Relaxed surfaces of MnO2 (Pnnm)

Miller indices refer to the conventional cell with roughly a = 4.5 Å, b = 14.2 Å, c = 2.9 Å. A slab's termination, or an adsorbate's site, needn't be the most stable one. Unless it was free, the lattice is the bulk crystal's, which may come from another functional.

A (100) slab with H2O added as an adsorbate (2 H, 24 Mn and 49 O atoms), relaxed in r2SCAN+U with the first 24 atoms held:
75
Lattice="5.7316 0 0 0 14.1872 0 0 0 23.2317" pbc="T T F"
O 2.862 1.615 5.828
O 5.728 1.615 5.828
O 1.429 13.225 6.033
O 4.295 13.225 6.033
O 2.862 10.837 6.41
O 5.728 10.837 6.41
Mn 1.429 2.389 6.78
Mn 4.295 2.39 6.78
Mn 2.862 14.077 6.885
Mn 5.728 14.077 6.885
Mn 1.429 11.613 7.195
Mn 4.295 11.612 7.195
O 2.862 3.373 7.489
O 5.727 3.373 7.49
O 1.429 0.884 7.773
O 4.295 0.883 7.772
O 2.862 12.696 8.041
O 5.728 12.696 8.041
O 1.429 5.601 8.085
O 4.295 5.601 8.085
O 2.862 8.066 8.409
O 5.727 8.066 8.409
O 1.429 10.408 8.669
O 4.295 10.407 8.669
Mn 2.862 4.663 8.926
Mn 5.727 4.664 8.926
Mn 1.428 7.134 9.24
Mn 4.295 7.134 9.24
Mn 2.862 9.602 9.542
Mn 5.728 9.604 9.548
O 1.428 3.815 9.805
O 4.295 3.815 9.805
O 2.862 6.175 10.061
O 5.728 6.175 10.061
O 2.861 1.566 10.387
O 5.727 1.557 10.392
O 1.43 8.644 10.384
O 4.294 8.644 10.384
O 1.422 13.307 10.699
O 4.3 13.307 10.699
O 5.728 10.948 10.897
O 2.861 10.953 10.888
Mn 1.43 2.535 11.219
Mn 4.293 2.536 11.219
Mn 2.861 0.062 11.527
Mn 5.727 0.067 11.538
Mn 1.433 11.761 11.792
Mn 4.29 11.76 11.789
O 2.861 3.347 12.092
O 5.727 3.344 12.094
O 1.43 0.994 12.368
O 4.293 0.994 12.368
O 1.424 5.642 12.725
O 4.299 5.638 12.723
O 2.862 12.691 12.655
O 5.726 12.678 12.688
O 2.858 7.977 12.963
O 5.731 8.034 13.021
O 1.451 10.431 13.148
O 4.276 10.42 13.134
Mn 2.862 4.569 13.571
Mn 5.727 4.561 13.572
Mn 1.42 7.032 13.879
Mn 4.303 7.031 13.874
Mn 2.864 9.493 13.912
Mn 5.725 9.571 14.026
O 1.43 3.782 14.356
O 4.293 3.782 14.356
H 5.684 12.027 14.566
O 2.862 6.168 14.727
O 5.726 6.171 14.736
O 1.45 8.778 14.934
O 4.271 8.757 14.922
O 5.62 11.289 15.208
H 0.578 11.419 15.87

A (100) slab with NH3 added as an adsorbate (3 H, 24 Mn, 1 N and 48 O atoms), relaxed in r2SCAN+U with the first 24 atoms held:
76
Lattice="5.7316 0 0 0 14.1872 0 0 0 23.2317" pbc="T T F"
O 2.862 1.615 5.828
O 5.728 1.615 5.828
O 1.429 13.225 6.033
O 4.295 13.225 6.033
O 2.862 10.837 6.41
O 5.728 10.837 6.41
Mn 1.429 2.389 6.78
Mn 4.295 2.39 6.78
Mn 2.862 14.077 6.885
Mn 5.728 14.077 6.885
Mn 1.429 11.613 7.195
Mn 4.295 11.612 7.195
O 2.862 3.373 7.489
O 5.727 3.373 7.49
O 1.429 0.884 7.773
O 4.295 0.883 7.772
O 2.862 12.696 8.041
O 5.728 12.696 8.041
O 1.429 5.601 8.085
O 4.295 5.601 8.085
O 2.862 8.066 8.409
O 5.727 8.066 8.409
O 1.429 10.408 8.669
O 4.295 10.407 8.669
Mn 2.862 4.664 8.925
Mn 5.728 4.664 8.925
Mn 1.428 7.135 9.241
Mn 4.295 7.135 9.241
Mn 2.862 9.603 9.543
Mn 5.728 9.605 9.547
O 1.429 3.815 9.802
O 4.295 3.815 9.802
O 2.862 6.175 10.062
O 5.728 6.175 10.061
O 2.862 1.568 10.385
O 5.727 1.563 10.387
O 1.43 8.646 10.385
O 4.294 8.646 10.385
O 1.427 13.311 10.693
O 4.297 13.311 10.694
O 2.862 10.955 10.89
O 5.727 10.954 10.893
Mn 1.43 2.538 11.216
Mn 4.294 2.537 11.216
Mn 2.862 0.066 11.525
Mn 5.728 0.068 11.528
Mn 1.432 11.765 11.788
Mn 4.291 11.765 11.788
O 2.862 3.348 12.09
O 5.727 3.346 12.092
O 1.429 0.995 12.365
O 4.295 0.995 12.365
O 1.423 5.63 12.73
O 4.3 5.629 12.729
O 2.862 12.694 12.657
O 5.727 12.688 12.672
O 2.861 7.961 12.957
O 5.727 8.018 13.025
O 1.447 10.431 13.146
O 4.275 10.43 13.144
Mn 2.862 4.562 13.576
Mn 5.727 4.553 13.576
Mn 1.417 7.024 13.877
Mn 4.305 7.023 13.876
Mn 2.862 9.482 13.891
Mn 5.726 9.573 14.037
O 1.429 3.773 14.361
O 4.293 3.772 14.361
O 2.861 6.161 14.731
O 5.727 6.164 14.742
H 5.72 12.041 14.677
O 1.461 8.768 14.928
O 4.262 8.765 14.927
N 5.719 11.226 15.295
H 0.805 11.261 15.892
H 4.904 11.265 15.894

A (100) slab with NH3 added as an adsorbate (3 H, 24 Mn, 1 N and 48 O atoms), relaxed in r2SCAN+U with the first 24 atoms held:
76
Lattice="5.7316 0 0 0 14.1872 0 0 0 23.2317" pbc="T T F"
O 2.862 1.615 5.828
O 5.728 1.615 5.828
O 1.429 13.225 6.033
O 4.295 13.225 6.033
O 2.862 10.837 6.41
O 5.728 10.837 6.41
Mn 1.429 2.389 6.78
Mn 4.295 2.39 6.78
Mn 2.862 14.077 6.885
Mn 5.728 14.077 6.885
Mn 1.429 11.613 7.195
Mn 4.295 11.612 7.195
O 2.862 3.373 7.489
O 5.727 3.373 7.49
O 1.429 0.884 7.773
O 4.295 0.883 7.772
O 2.862 12.696 8.041
O 5.728 12.696 8.041
O 1.429 5.601 8.085
O 4.295 5.601 8.085
O 2.862 8.066 8.409
O 5.727 8.066 8.409
O 1.429 10.408 8.669
O 4.295 10.407 8.669
Mn 2.862 4.664 8.925
Mn 5.728 4.664 8.925
Mn 1.428 7.134 9.24
Mn 4.295 7.134 9.24
Mn 2.862 9.601 9.544
Mn 5.727 9.603 9.548
O 1.428 3.814 9.803
O 4.295 3.814 9.803
O 2.862 6.175 10.061
O 5.728 6.175 10.061
O 2.862 1.559 10.372
O 5.727 1.554 10.375
O 1.43 8.642 10.384
O 4.294 8.642 10.384
O 1.426 13.293 10.686
O 4.297 13.293 10.686
O 2.862 10.936 10.907
O 5.727 10.935 10.91
Mn 1.43 2.527 11.207
Mn 4.294 2.527 11.207
Mn 2.862 0.055 11.512
Mn 5.727 0.057 11.517
Mn 1.431 11.759 11.796
Mn 4.292 11.759 11.796
O 2.862 3.333 12.085
O 5.727 3.33 12.087
O 1.429 0.984 12.351
O 4.294 0.984 12.351
O 1.423 5.622 12.712
O 4.3 5.622 12.712
O 2.862 12.695 12.654
O 5.727 12.688 12.67
O 2.862 7.963 12.943
O 5.727 8.02 13.014
O 1.448 10.441 13.177
O 4.276 10.441 13.177
Mn 5.727 4.547 13.563
Mn 2.862 4.558 13.562
Mn 1.417 7.018 13.858
Mn 4.307 7.018 13.858
Mn 2.862 9.472 13.896
Mn 5.727 9.567 14.048
O 1.43 3.77 14.351
O 4.294 3.77 14.351
O 2.862 6.155 14.711
O 5.727 6.157 14.724
H 5.727 12.025 14.787
O 1.463 8.745 14.927
O 4.261 8.745 14.927
N 5.727 11.183 15.363
H 0.815 11.188 15.961
H 4.909 11.188 15.962

A (100) slab (24 Mn and 48 O atoms), relaxed in r2SCAN+U with the first 24 atoms held:
72
Lattice="5.7316 0 0 0 14.1872 0 0 0 23.2317" pbc="T T F"
O 2.862 1.615 5.828
O 5.728 1.615 5.828
O 1.429 13.225 6.033
O 4.295 13.225 6.033
O 2.862 10.837 6.41
O 5.728 10.837 6.41
Mn 1.429 2.389 6.78
Mn 4.295 2.39 6.78
Mn 2.862 14.077 6.885
Mn 5.728 14.077 6.885
Mn 1.429 11.613 7.195
Mn 4.295 11.612 7.195
O 2.862 3.373 7.489
O 5.727 3.373 7.49
O 1.429 0.884 7.773
O 4.295 0.883 7.772
O 2.862 12.696 8.041
O 5.728 12.696 8.041
O 1.429 5.601 8.085
O 4.295 5.601 8.085
O 2.862 8.066 8.409
O 5.727 8.066 8.409
O 1.429 10.408 8.669
O 4.295 10.407 8.669
Mn 2.862 4.663 8.923
Mn 5.728 4.663 8.923
Mn 1.429 7.133 9.237
Mn 4.295 7.133 9.237
Mn 2.862 9.602 9.551
Mn 5.728 9.602 9.551
O 1.429 3.812 9.796
O 4.295 3.812 9.796
O 2.862 6.175 10.061
O 5.728 6.175 10.061
O 2.862 1.543 10.348
O 5.728 1.543 10.348
O 1.429 8.637 10.385
O 4.295 8.637 10.385
O 1.429 13.266 10.673
O 4.295 13.266 10.673
O 2.862 10.903 10.941
O 5.728 10.903 10.942
Mn 1.429 2.507 11.184
Mn 4.295 2.507 11.184
Mn 2.862 0.039 11.496
Mn 5.727 0.039 11.496
Mn 1.429 11.756 11.813
Mn 4.295 11.756 11.813
O 2.862 3.308 12.069
O 5.728 3.308 12.068
O 1.429 0.971 12.324
O 4.295 0.971 12.325
O 2.862 12.695 12.649
O 5.728 12.695 12.649
O 1.429 5.598 12.695
O 4.294 5.599 12.695
O 2.862 7.972 12.96
O 5.728 7.972 12.96
O 1.429 10.462 13.243
O 4.295 10.462 13.243
Mn 2.862 4.514 13.542
Mn 5.728 4.514 13.542
Mn 1.429 6.98 13.85
Mn 4.295 6.98 13.85
Mn 2.862 9.478 13.953
Mn 5.727 9.478 13.953
O 1.429 3.739 14.33
O 4.295 3.739 14.33
O 2.862 6.128 14.703
O 5.728 6.128 14.702
O 1.429 8.705 14.905
O 4.295 8.704 14.906
